Relaxed structures from a DFT study of an interstitial O2 molecule in amorphous In-Zn oxide (In:Zn = 5:1)

They can include metastable forms and reference structures, such as a clean host or a free molecule. Learned potentials proposed many of the starting structures, and made any amorphous part.

A periodic cell (In60O104Zn12, net moment 2 μB), relaxed in r2SCAN:
176
Lattice="13.2524 0 0 0 13.2524 0 0 0 13.2524" pbc="T T T"
O 1.99 6.798 0.017
In 10.813 6.978 0.009
In 6.847 9.635 0.021
O 4.331 2.271 0.093
In 7.555 6.398 0.249
O 4.739 9.839 0.238
O 6.757 4.453 0.381
O 4.894 6.488 0.358
Zn 4.28 11.677 0.35
In 10.118 11.482 0.582
O 11.38 2.846 0.682
O 8.851 13.233 0.741
O 6.06 12.657 0.768
O 1.713 4.127 0.893
O 4.475 5.476 0.888
Zn 9.763 4.314 1.053
O 6.965 8.06 1.343
O 1.492 9.318 1.278
O 3.12 12.906 1.339
O 8.456 10.488 1.442
O 11.71 10.216 1.48
In 4.827 1.006 1.722
In 10.16 1.364 1.666
In 13.005 11.976 1.72
In 1.653 2.209 1.755
In 12.666 4.552 1.82
In 2.261 5.936 1.893
In 12.929 8.322 1.876
O 10.915 7.663 1.987
O 8.421 5.707 2.091
O 11.082 12.756 2.06
O 8.865 2.941 2.198
In 7.049 4.059 2.408
O 0.613 0.545 2.507
O 3.424 7.663 2.462
In 7.262 11.974 2.463
O 0.332 6.345 2.633
Zn 10.152 9.514 2.627
O 10.867 4.742 2.855
O 3.253 1.823 3.045
O 5.999 2.334 2.967
O 0.38 3.265 3.139
Zn 7.313 8.568 3.07
In 2.263 9.359 3.304
O 0.908 11.29 3.294
In 2.474 12.792 3.346
In 9.893 6.542 3.464
O 5.565 12.957 3.487
O 8.394 13.231 3.631
O 10.945 1.63 3.731
O 3.005 5.002 3.685
O 3.497 10.955 3.759
O 5.781 4.851 3.929
O 0.116 8.874 3.945
O 6.812 10.367 3.915
O 9.097 8.448 3.986
In 13.015 1.42 4.236
In 4.332 3.273 4.159
In 9.833 3.382 4.167
In 4.337 6.87 4.181
O 10.752 10.631 4.201
In 10.308 12.787 4.261
Zn 1.204 4.43 4.468
O 6.364 7.52 4.45
In 6.829 1.078 4.645
In 12.816 10.82 4.834
In 5.19 11.319 4.886
O 8.874 5.377 4.964
O 1.79 0.584 5.126
O 2.69 8.145 5.127
O 11.271 7.12 5.2
O 12.279 12.912 5.226
O 8.31 2.443 5.313
In 0.178 7.431 5.405
Zn 7.03 9.044 5.518
In 6.877 5.677 5.553
O 0.311 2.878 5.681
In 10.373 9.088 5.729
O 5.13 1.815 5.801
O 1.054 5.663 5.935
O 3.354 3.77 6.145
O 10.741 3.876 6.063
O 4.805 6.222 6.208
O 1.22 10.535 6.171
O 6.451 12.638 6.189
O 9.683 12.854 6.29
O 5.283 9.463 6.417
O 3.802 11.733 6.509
In 2.053 2.226 6.589
O 8.524 9.703 6.636
In 10.105 5.822 6.66
In 3.11 9.559 6.716
In 1.834 12.454 6.682
O 11.699 10.498 6.752
In 2.861 5.961 6.897
In 8.147 11.772 6.971
In 9.117 2.759 7.197
O 6.816 4.204 7.194
O 7.541 6.948 7.176
In 12.311 3.309 7.306
In 11.495 12.837 7.315
In 5.021 3.28 7.369
O 0.186 8.137 7.427
In 4.867 0.1 7.471
O 10.495 7.632 7.681
In 5.512 7.733 7.685
O 11.131 1.698 7.841
O 2.767 0.746 7.859
O 3.34 7.782 7.959
O 0.228 12.621 8.041
In 0.086 10.194 8.076
O 9.396 4.624 8.347
O 0.83 2.72 8.37
O 12.493 5.059 8.426
In 8.648 8.351 8.399
O 8.586 1.576 8.743
O 3.003 4.862 8.677
O 2.154 10.131 8.697
O 5.335 1.788 8.777
In 12.33 7.101 8.815
O 7.72 11.79 8.941
In 7.359 5.289 8.961
O 6.733 8.884 9.106
O 5.583 6.347 9.294
O 10.923 12.48 9.342
In 1.087 4.587 9.392
O 4.702 12.371 9.384
In 1.117 0.961 9.482
Zn 7.124 2.066 9.765
In 6.144 10.813 9.823
In 10.385 1.367 9.903
In 2.491 8.307 9.857
O 8.669 6.65 9.95
O 0.959 6.789 10.006
O 9.515 9.495 9.972
O 12.68 10.061 10.072
Zn 4.05 5.586 10.2
O 4.492 9.703 10.287
In 2.987 11.188 10.415
In 9.266 11.59 10.351
O 7.097 3.873 10.504
In 10.049 5.145 10.53
In 4.385 0.828 10.646
O 2.637 1.881 10.63
Zn 5.51 7.948 10.627
O 1.319 12.477 10.601
O 11.453 6.845 10.723
O 12.472 1.064 10.752
O 10.841 3.276 10.836
In 12.501 12.117 10.885
Zn 8.518 8.161 11.144
O 9.074 0.258 11.192
O 3.741 7.288 11.201
In 11.248 9.129 11.248
O 6.268 1.34 11.438
O 0.723 4.185 11.392
O 4.103 4.28 11.512
O 2.09 9.567 11.622
O 7.298 11.092 11.715
O 10.814 11.211 11.902
O 3.634 12.533 11.949
In 0.404 6.382 12.022
O 6.85 7.857 12.012
In 12.486 2.736 12.114
In 5.821 3.378 12.172
In 2.546 3.216 12.314
In 7.445 13.178 12.461
O 9.699 8.569 12.609
Zn 1.83 13.163 12.599
O 9.394 5.492 12.701
O 12.668 8.283 12.763
Zn 0.62 9.938 12.805
O 1.077 1.709 13.014
O 0.274 11.867 12.962
In 3.211 8.464 13.113
O 12.233 5.45 13.248

A periodic cell (In60O104Zn12, net moment 2 μB), relaxed in HSE06:
176
Lattice="13.2524 0 0 0 13.2524 0 0 0 13.2524" pbc="T T T"
O 12.25 5.478 0.016
O 2.017 6.807 0.033
In 10.825 6.998 0
In 6.87 9.613 0.018
In 7.598 6.395 0.225
O 6.791 4.445 0.312
O 4.757 9.773 0.272
O 4.898 6.393 0.374
Zn 4.271 11.595 0.464
In 10.14 11.505 0.578
O 8.941 0.026 0.682
O 11.399 2.861 0.671
O 6.094 12.627 0.756
O 1.808 4.125 0.892
Zn 9.794 4.319 1.035
O 4.535 5.462 1.02
O 7.055 8.059 1.326
O 1.46 9.322 1.308
O 8.474 10.526 1.442
O 11.7 10.226 1.487
O 3.186 12.857 1.45
In 4.831 0.975 1.676
In 10.206 1.376 1.667
In 1.617 2.23 1.755
In 12.657 4.587 1.839
In 12.999 11.971 1.751
In 2.258 5.954 1.911
In 12.917 8.336 1.917
O 10.92 7.665 1.98
O 8.457 5.691 2.052
O 11.096 12.765 2.074
O 8.914 2.942 2.196
In 7.095 4.043 2.338
O 0.624 0.554 2.528
O 3.401 7.673 2.489
In 7.245 11.938 2.487
O 0.335 6.355 2.615
Zn 10.135 9.531 2.627
O 6.038 2.312 2.777
O 3.277 1.892 2.941
O 10.876 4.76 2.873
O 0.377 3.295 3.137
Zn 7.289 8.572 3.074
In 2.257 9.388 3.317
O 0.896 11.302 3.317
In 2.465 12.803 3.382
In 9.894 6.556 3.454
O 5.594 12.942 3.489
O 8.407 13.203 3.611
O 10.97 1.637 3.733
O 3.033 5.021 3.697
O 5.87 4.811 3.877
O 6.772 10.369 3.935
O 3.465 10.981 3.872
In 4.368 3.316 4.038
O 9.094 8.45 3.98
O 0.12 8.875 3.975
In 9.858 3.389 4.162
In 4.283 6.947 4.226
O 10.762 10.638 4.205
In 13.029 1.43 4.251
In 10.316 12.789 4.264
O 6.323 7.534 4.43
In 6.858 1.112 4.539
Zn 1.231 4.442 4.479
In 12.814 10.818 4.856
In 5.184 11.365 4.94
O 8.893 5.408 4.959
O 1.827 0.607 5.137
O 2.693 8.217 5.121
O 11.278 7.149 5.207
O 12.285 12.922 5.227
O 8.36 2.418 5.289
O 5.189 1.964 5.486
In 6.882 5.717 5.498
In 0.174 7.454 5.451
Zn 7.003 9.046 5.535
O 0.35 2.878 5.691
In 10.354 9.11 5.726
O 1.107 5.709 5.918
O 10.756 3.886 6.055
O 3.39 3.766 6.235
O 4.792 6.23 6.183
O 1.218 10.553 6.197
O 6.382 12.678 6.256
O 9.688 12.797 6.284
O 5.267 9.464 6.436
In 2.082 2.251 6.638
In 10.125 5.83 6.641
O 8.514 9.736 6.635
O 3.794 11.714 6.62
In 3.1 9.563 6.736
O 11.71 10.487 6.743
In 1.829 12.469 6.676
In 2.895 5.889 6.946
In 8.104 11.804 6.971
O 6.891 4.247 7.121
O 7.486 7.009 7.133
In 9.12 2.797 7.177
In 5.192 3.171 7.156
In 12.32 3.298 7.293
In 11.496 12.845 7.306
O 0.155 8.148 7.457
O 10.455 7.634 7.667
In 5.487 7.732 7.688
In 4.838 13.217 7.706
O 11.148 1.698 7.822
O 2.754 0.733 7.867
O 3.326 7.776 7.949
O 0.225 12.623 8.031
In 0.081 10.208 8.083
O 9.398 4.65 8.32
O 0.82 2.724 8.398
O 12.463 5.077 8.382
In 8.614 8.361 8.375
O 5.421 1.755 8.593
O 8.622 1.607 8.713
O 2.135 10.104 8.729
O 2.87 4.957 8.776
In 12.284 7.115 8.816
In 7.339 5.285 8.923
O 7.672 11.77 8.941
O 6.713 8.878 9.125
O 5.562 6.325 9.274
O 10.915 12.485 9.319
In 0.987 4.614 9.417
In 1.153 0.953 9.484
O 4.69 12.408 9.639
Zn 7.084 1.998 9.685
In 2.459 8.272 9.84
In 10.384 1.377 9.881
O 8.628 6.632 9.921
O 9.492 9.497 9.95
In 6.143 10.792 9.899
O 0.884 6.82 10.052
O 12.634 10.079 10.057
Zn 4.039 5.562 10.221
O 4.48 9.705 10.316
In 9.264 11.586 10.309
O 7.065 3.834 10.41
In 10.032 5.156 10.502
In 2.952 11.153 10.454
Zn 5.501 7.925 10.616
O 1.283 12.465 10.598
O 2.664 1.822 10.668
O 11.388 6.864 10.69
O 12.462 1.063 10.753
O 10.836 3.291 10.813
In 12.463 12.121 10.857
O 9.076 0.237 11.138
In 4.355 0.765 11.11
Zn 8.505 8.143 11.114
O 3.721 7.293 11.188
In 11.221 9.137 11.232
O 6.343 1.31 11.411
O 0.702 4.179 11.411
O 4.117 4.304 11.593
O 2.051 9.535 11.625
O 7.308 11.075 11.739
O 10.794 11.211 11.889
O 6.844 7.84 12.011
In 12.465 2.735 12.097
In 5.868 3.38 12.093
In 0.421 6.409 12.064
O 3.487 12.395 12.1
In 2.53 3.221 12.29
In 7.504 13.165 12.465
O 9.688 8.553 12.58
Zn 1.7 13.148 12.579
O 9.424 5.505 12.678
O 12.643 8.283 12.75
Zn 0.597 9.931 12.829
O 1.061 1.722 13.023
O 0.214 11.858 12.987
O 4.356 2.039 13.099
In 3.212 8.464 13.062

A periodic cell (In60O104Zn12, charge -1, net moment 1 μB), relaxed in r2SCAN:
176
Lattice="13.2524 0 0 0 13.2524 0 0 0 13.2524" pbc="T T T"
In 10.762 7.017 0.032
O 4.312 2.229 0.053
O 6.925 4.297 0.328
In 7.367 6.363 0.251
O 4.83 9.819 0.251
O 5.016 6.504 0.426
Zn 4.308 11.636 0.357
In 10.145 11.538 0.597
O 8.903 0.05 0.723
O 11.421 2.871 0.683
O 6.081 12.671 0.772
O 1.688 4.128 0.87
Zn 9.649 4.371 1.057
O 4.543 5.535 1.188
O 7.201 8.132 1.307
O 3.134 12.854 1.346
O 1.39 9.36 1.376
O 11.666 10.231 1.503
O 8.487 10.565 1.461
In 4.808 0.994 1.705
In 10.204 1.414 1.663
In 13.021 11.928 1.734
In 1.616 2.225 1.75
In 12.651 4.588 1.808
In 2.369 5.927 1.825
In 12.911 8.298 1.917
O 10.891 7.679 2.011
O 8.326 5.707 2.109
O 11.116 12.795 2.079
O 8.856 2.948 2.214
In 6.984 4.04 2.387
O 0.618 0.54 2.505
O 3.404 7.722 2.521
In 7.237 11.971 2.487
O 0.395 6.327 2.617
Zn 10.106 9.546 2.637
O 10.829 4.779 2.824
O 3.233 1.82 3.02
O 5.969 2.309 2.962
O 0.347 3.277 3.132
Zn 7.261 8.57 3.071
In 2.231 9.359 3.336
O 0.894 11.318 3.356
In 2.475 12.798 3.353
In 9.831 6.558 3.454
O 5.539 12.942 3.501
O 10.942 1.654 3.744
O 2.992 4.994 3.7
O 8.374 13.22 3.653
O 3.466 10.951 3.815
O 6.794 10.36 3.919
O 5.772 4.812 3.964
O 9.071 8.462 4.014
O 0.069 8.884 3.99
In 13.016 1.427 4.233
In 4.301 3.264 4.158
In 9.814 3.406 4.155
In 4.314 6.848 4.175
O 10.727 10.653 4.224
In 10.305 12.812 4.26
Zn 1.174 4.481 4.425
O 6.346 7.508 4.435
In 6.815 1.078 4.646
In 12.792 10.831 4.864
In 5.178 11.305 4.911
O 8.871 5.38 4.969
O 1.797 0.604 5.13
O 11.266 7.12 5.208
O 2.618 8.114 5.187
O 12.274 12.932 5.243
O 8.303 2.443 5.309
In 0.19 7.446 5.442
In 6.873 5.673 5.545
Zn 7.049 9.026 5.515
O 0.306 2.886 5.677
In 10.373 9.088 5.734
O 5.118 1.805 5.796
O 1.026 5.649 5.952
O 10.739 3.883 6.052
O 3.364 3.774 6.161
O 4.795 6.227 6.2
O 1.208 10.547 6.201
O 6.441 12.635 6.2
O 9.683 12.883 6.296
O 5.267 9.456 6.379
O 3.795 11.729 6.546
In 2.043 2.251 6.598
O 8.524 9.718 6.64
In 10.114 5.834 6.654
In 3.093 9.56 6.732
In 1.833 12.471 6.678
O 11.689 10.509 6.777
In 2.847 5.974 6.886
In 8.153 11.784 6.964
O 7.547 6.973 7.144
In 9.123 2.765 7.186
O 6.826 4.204 7.178
In 12.313 3.33 7.298
In 11.496 12.854 7.324
In 5.037 3.273 7.356
In 4.86 0.102 7.489
O 0.181 8.151 7.462
O 10.488 7.647 7.682
In 5.511 7.735 7.655
O 11.137 1.717 7.844
O 2.763 0.762 7.857
O 3.347 7.786 7.969
O 0.234 12.634 8.049
In 0.086 10.215 8.098
O 9.404 4.632 8.338
O 0.821 2.734 8.38
O 12.481 5.076 8.429
In 8.647 8.367 8.406
O 8.591 1.59 8.736
O 2.973 4.885 8.672
O 2.157 10.124 8.726
O 5.337 1.792 8.776
In 12.307 7.116 8.833
In 7.376 5.282 8.942
O 7.736 11.802 8.937
O 6.724 8.907 9.064
O 5.603 6.337 9.249
O 10.94 12.492 9.349
In 1.07 4.606 9.404
O 4.705 12.384 9.403
In 1.127 0.965 9.487
Zn 7.125 2.069 9.761
In 6.163 10.836 9.829
In 10.392 1.382 9.901
O 8.666 6.658 9.936
In 2.482 8.295 9.864
O 0.939 6.802 10.025
O 9.526 9.505 9.978
O 12.704 10.08 10.094
Zn 4.086 5.553 10.162
O 4.534 9.722 10.318
In 3.002 11.171 10.445
In 9.28 11.604 10.355
O 7.074 3.88 10.479
O 2.646 1.893 10.619
In 10.038 5.16 10.566
Zn 5.556 7.952 10.566
O 1.342 12.481 10.612
In 4.385 0.829 10.68
O 11.429 6.867 10.73
O 12.482 1.074 10.753
O 10.838 3.289 10.843
In 12.528 12.129 10.915
O 3.792 7.261 11.126
O 9.078 0.282 11.174
Zn 8.556 8.131 11.169
In 11.268 9.168 11.275
O 6.277 1.343 11.433
O 0.712 4.197 11.401
O 4.097 4.279 11.503
O 2.188 9.522 11.668
O 7.341 11.134 11.707
O 10.827 11.254 11.91
In 0.389 6.419 12.048
O 6.851 7.885 11.986
O 3.652 12.52 11.972
In 12.494 2.741 12.115
In 5.806 3.38 12.171
In 2.541 3.219 12.313
In 7.473 13.217 12.475
O 9.707 8.643 12.613
Zn 1.851 13.139 12.642
O 9.345 5.553 12.703
O 12.66 8.305 12.77
Zn 0.728 9.883 12.848
O 1.087 1.692 13.007
In 3.458 8.305 13.039
O 0.308 11.832 12.976
O 12.2 5.501 13.247
In 6.945 9.666 13.247
O 1.997 6.858 13.251

A periodic cell (In60O104Zn12, charge -1, net moment 1 μB), relaxed in HSE06:
176
Lattice="13.2524 0 0 0 13.2524 0 0 0 13.2524" pbc="T T T"
O 12.214 5.533 0.008
O 2.026 6.939 0.013
In 10.763 7.039 0.015
In 7.39 6.361 0.248
O 6.884 4.314 0.283
O 4.892 9.751 0.293
O 5.04 6.552 0.459
Zn 4.311 11.541 0.475
In 10.177 11.57 0.603
O 9.019 0.106 0.657
O 11.457 2.895 0.676
O 6.124 12.644 0.765
O 1.784 4.137 0.86
Zn 9.699 4.378 1.044
O 4.551 5.608 1.2
O 7.366 8.138 1.287
O 1.228 9.489 1.466
O 11.609 10.234 1.525
O 8.5 10.617 1.457
O 3.212 12.792 1.47
In 4.815 0.95 1.668
In 10.283 1.423 1.666
In 1.587 2.248 1.746
In 12.647 4.627 1.823
In 2.379 5.97 1.821
In 13.034 11.862 1.775
O 10.869 7.673 2
In 12.858 8.315 1.99
O 8.355 5.674 2.073
O 11.161 12.803 2.1
O 8.92 2.941 2.197
In 7.043 3.992 2.325
O 0.645 0.547 2.521
O 3.325 7.784 2.55
In 7.213 11.927 2.524
O 0.402 6.35 2.576
Zn 10.046 9.568 2.647
O 6.027 2.25 2.776
O 10.842 4.799 2.839
O 3.26 1.889 2.92
O 0.353 3.312 3.125
Zn 7.198 8.579 3.05
In 9.81 6.57 3.44
In 2.18 9.422 3.367
O 0.874 11.362 3.439
In 2.478 12.819 3.4
O 5.564 12.905 3.518
O 8.386 13.186 3.64
O 10.974 1.666 3.748
O 3.029 5.041 3.7
O 5.891 4.705 3.925
O 6.762 10.34 3.938
O 3.428 10.979 3.945
In 4.334 3.306 4.041
O 9.044 8.457 4.024
O 0.04 8.897 4.044
In 9.836 3.413 4.147
In 13.04 1.429 4.241
In 4.204 6.983 4.229
O 10.722 10.663 4.244
In 10.313 12.821 4.269
Zn 1.212 4.502 4.422
O 6.26 7.501 4.35
In 6.839 1.099 4.545
In 12.77 10.84 4.916
O 8.884 5.401 4.96
In 5.18 11.312 4.975
O 1.841 0.625 5.15
O 11.274 7.15 5.223
O 2.574 8.195 5.191
O 8.352 2.415 5.292
O 12.274 12.954 5.261
O 5.159 1.93 5.486
In 6.861 5.724 5.459
In 0.195 7.481 5.508
Zn 7.061 8.956 5.538
O 0.358 2.882 5.679
In 10.351 9.104 5.735
O 1.072 5.69 5.933
O 10.768 3.889 6.036
O 3.404 3.771 6.234
O 4.762 6.247 6.154
O 1.198 10.564 6.252
O 6.373 12.66 6.269
O 9.687 12.859 6.302
O 5.239 9.438 6.353
In 2.082 2.271 6.641
In 10.133 5.834 6.624
O 8.532 9.776 6.644
O 3.787 11.697 6.671
In 1.835 12.483 6.678
In 3.079 9.565 6.757
O 11.692 10.503 6.791
In 2.877 5.885 6.928
O 7.475 7.158 6.97
In 8.117 11.824 6.968
In 5.215 3.163 7.129
O 6.87 4.298 7.1
In 9.17 2.767 7.16
In 12.34 3.322 7.275
In 11.498 12.866 7.327
O 0.148 8.162 7.515
In 5.478 7.727 7.635
O 10.436 7.635 7.673
In 4.835 13.221 7.714
O 11.162 1.727 7.831
O 2.762 0.751 7.866
O 3.33 7.773 7.956
O 0.237 12.645 8.046
In 0.081 10.231 8.12
O 9.395 4.643 8.297
O 0.821 2.735 8.405
O 12.455 5.089 8.386
In 8.602 8.387 8.368
O 5.45 1.758 8.573
O 8.636 1.619 8.713
O 2.845 4.965 8.76
In 12.244 7.121 8.837
O 2.149 10.085 8.774
In 7.361 5.22 8.929
O 7.688 11.79 8.942
O 6.686 8.904 9.06
O 5.607 6.297 9.198
O 10.936 12.503 9.338
In 0.973 4.627 9.433
In 1.169 0.953 9.489
Zn 7.095 1.965 9.694
O 4.69 12.412 9.65
In 2.429 8.237 9.836
In 10.397 1.394 9.89
O 8.612 6.629 9.882
O 9.495 9.504 9.949
In 6.17 10.821 9.914
Zn 4.099 5.501 10.149
O 0.856 6.818 10.077
O 12.665 10.102 10.092
In 9.275 11.604 10.32
O 7.063 3.807 10.415
O 4.554 9.726 10.426
In 10.018 5.167 10.545
Zn 5.577 7.919 10.524
In 2.975 11.121 10.494
O 1.314 12.464 10.615
O 2.681 1.828 10.655
O 11.344 6.882 10.696
O 12.479 1.076 10.76
O 10.837 3.306 10.827
In 12.494 12.135 10.903
O 9.071 0.273 11.119
In 4.344 0.746 11.136
O 3.793 7.239 11.058
Zn 8.551 8.092 11.128
In 11.235 9.185 11.259
O 6.335 1.295 11.415
O 0.701 4.188 11.422
O 4.12 4.283 11.554
O 2.17 9.462 11.672
O 7.377 11.124 11.729
O 10.801 11.259 11.898
O 6.85 7.864 11.98
In 12.484 2.743 12.099
In 5.848 3.357 12.101
In 0.412 6.459 12.103
O 3.505 12.368 12.134
In 2.532 3.221 12.285
In 7.54 13.205 12.492
O 9.689 8.628 12.572
Zn 1.714 13.114 12.626
O 9.361 5.56 12.683
O 12.623 8.308 12.746
In 3.551 8.285 12.917
Zn 0.721 9.846 12.863
O 1.082 1.703 13.015
O 0.243 11.809 12.998
O 4.332 2.015 13.095
In 7.008 9.646 13.237

A periodic cell (In60O104Zn12, charge -2), relaxed in r2SCAN:
176
Lattice="13.2524 0 0 0 13.2524 0 0 0 13.2524" pbc="T T T"
O 4.374 2.275 0.018
In 10.762 6.79 0.015
O 7.666 2.8 0.054
In 6.676 9.741 0.059
O 1.708 6.869 0.214
In 7.613 6.606 0.29
O 4.624 9.91 0.283
Zn 4.279 11.775 0.299
O 6.059 5.042 0.543
O 11.171 2.747 0.599
O 6.042 12.829 0.711
O 1.921 4.035 0.758
In 10.013 11.386 0.773
O 8.804 13.186 0.938
O 4.909 5.861 1.014
O 1.49 9.352 1.312
O 3.056 12.933 1.276
O 11.685 10.217 1.392
O 8.176 10.505 1.422
O 6.759 8.128 1.566
In 4.784 1.069 1.686
In 1.641 2.205 1.732
In 0.044 7.846 1.721
In 2.568 5.71 1.79
In 12.97 11.922 1.779
In 10.107 1.353 1.857
In 12.402 4.511 1.91
O 8.382 5.78 2.033
O 11.224 7.35 1.967
In 7.211 3.941 2.167
O 11.052 12.719 2.189
O 3.497 7.684 2.269
In 7.231 12.151 2.426
O 0.601 0.501 2.497
O 8.919 2.892 2.531
O 0.558 6.024 2.68
In 5.406 6.968 2.832
O 5.996 2.377 2.901
Zn 7.796 9.047 2.93
Zn 10.994 9.246 2.884
O 3.241 1.764 3.024
O 0.297 3.19 3.025
In 2.273 9.368 3.314
In 2.479 12.815 3.318
O 11.052 4.774 3.389
In 9.87 6.473 3.446
O 0.924 11.266 3.363
O 5.543 13.015 3.488
O 2.949 4.739 3.578
O 5.92 4.95 3.715
O 3.539 10.973 3.681
O 8.397 13.242 3.728
O 9.399 8.488 3.83
O 13.086 8.826 3.802
O 10.966 1.597 3.869
O 6.886 10.504 3.972
In 4.378 3.325 4.073
In 13.034 1.405 4.249
In 9.836 3.362 4.336
Zn 1.093 4.57 4.275
O 10.827 10.661 4.319
O 6.622 7.579 4.386
In 10.318 12.787 4.375
In 6.826 1.144 4.644
In 12.838 10.851 4.924
In 5.176 11.371 4.885
O 8.853 5.438 5.037
O 1.773 0.638 5.105
O 2.325 8.303 5.16
O 11.275 7.179 5.339
O 12.313 12.925 5.347
O 8.291 2.406 5.424
In 0.21 7.542 5.435
In 6.845 5.751 5.506
Zn 6.976 9.112 5.467
O 5.153 1.964 5.72
O 0.237 2.934 5.652
In 10.397 9.119 5.84
O 1.049 5.708 5.867
O 3.334 3.819 6.099
O 6.395 12.693 6.219
O 10.605 3.881 6.261
O 5.213 9.471 6.343
O 1.157 10.609 6.279
O 9.668 12.825 6.377
In 2.013 2.329 6.545
O 4.981 5.993 6.497
O 3.733 11.786 6.467
O 8.489 9.731 6.617
In 10.099 5.908 6.698
In 2.931 6.017 6.652
In 3.044 9.609 6.714
In 1.76 12.541 6.682
O 11.663 10.548 6.895
In 8.08 11.802 7.022
O 7.53 6.988 7.223
In 8.9 2.942 7.308
In 12.267 3.295 7.321
In 5.028 3.471 7.286
O 6.96 4.175 7.261
In 4.793 0.184 7.443
In 11.446 12.841 7.442
O 0.143 8.206 7.492
In 5.483 7.77 7.687
O 2.713 0.814 7.813
O 10.456 7.706 7.787
O 3.319 7.826 7.896
O 11.188 1.676 7.998
O 0.199 12.642 8.121
In 0.039 10.238 8.208
O 0.812 2.752 8.356
O 12.448 5.078 8.447
In 8.597 8.443 8.445
O 9.386 4.774 8.453
O 2.982 4.997 8.581
O 5.265 1.902 8.672
O 8.565 1.664 8.824
In 12.304 7.131 8.846
O 2.106 10.13 8.762
In 7.297 5.441 8.971
O 7.685 11.858 8.997
O 6.664 8.988 9.068
In 1.105 4.642 9.306
O 4.621 12.391 9.332
O 5.54 6.485 9.404
In 1.019 0.972 9.487
O 10.826 12.489 9.489
Zn 7.005 2.197 9.688
In 2.498 8.297 9.872
In 6.074 10.875 9.859
In 10.333 1.401 9.974
O 0.934 6.814 10.015
O 8.561 6.821 9.991
O 9.463 9.561 10.075
Zn 4.015 5.59 10.169
O 12.603 10.076 10.213
O 4.423 9.704 10.319
O 7.126 3.993 10.493
In 9.958 5.267 10.455
In 2.889 11.184 10.467
In 4.342 0.846 10.591
O 2.578 1.862 10.578
In 9.104 11.668 10.559
Zn 5.414 7.993 10.719
O 1.214 12.495 10.656
O 12.407 1.137 10.79
O 11.427 6.822 10.767
In 12.389 12.139 11.005
O 10.574 3.327 11.13
Zn 8.372 8.337 11.189
O 6.195 1.381 11.283
O 0.714 4.19 11.316
O 3.642 7.25 11.319
O 9.089 0.38 11.373
O 4.164 4.184 11.357
In 11.142 9.134 11.382
O 2.044 9.541 11.68
O 7.251 10.974 11.668
O 3.584 12.564 11.907
In 0.361 6.302 11.988
O 10.682 11.2 12.047
O 6.745 7.941 12.131
In 12.509 2.772 12.16
In 2.609 3.166 12.24
In 5.899 3.44 12.195
O 9.233 5.462 12.558
Zn 1.771 13.145 12.638
In 7.519 0.629 12.714
O 9.58 8.396 12.736
O 12.621 8.2 12.773
Zn 0.534 9.908 12.822
Zn 9.473 3.489 12.905
O 1.026 1.707 12.998
O 0.217 11.847 13.005
O 12.218 5.271 13.233
In 3.151 8.423 13.215
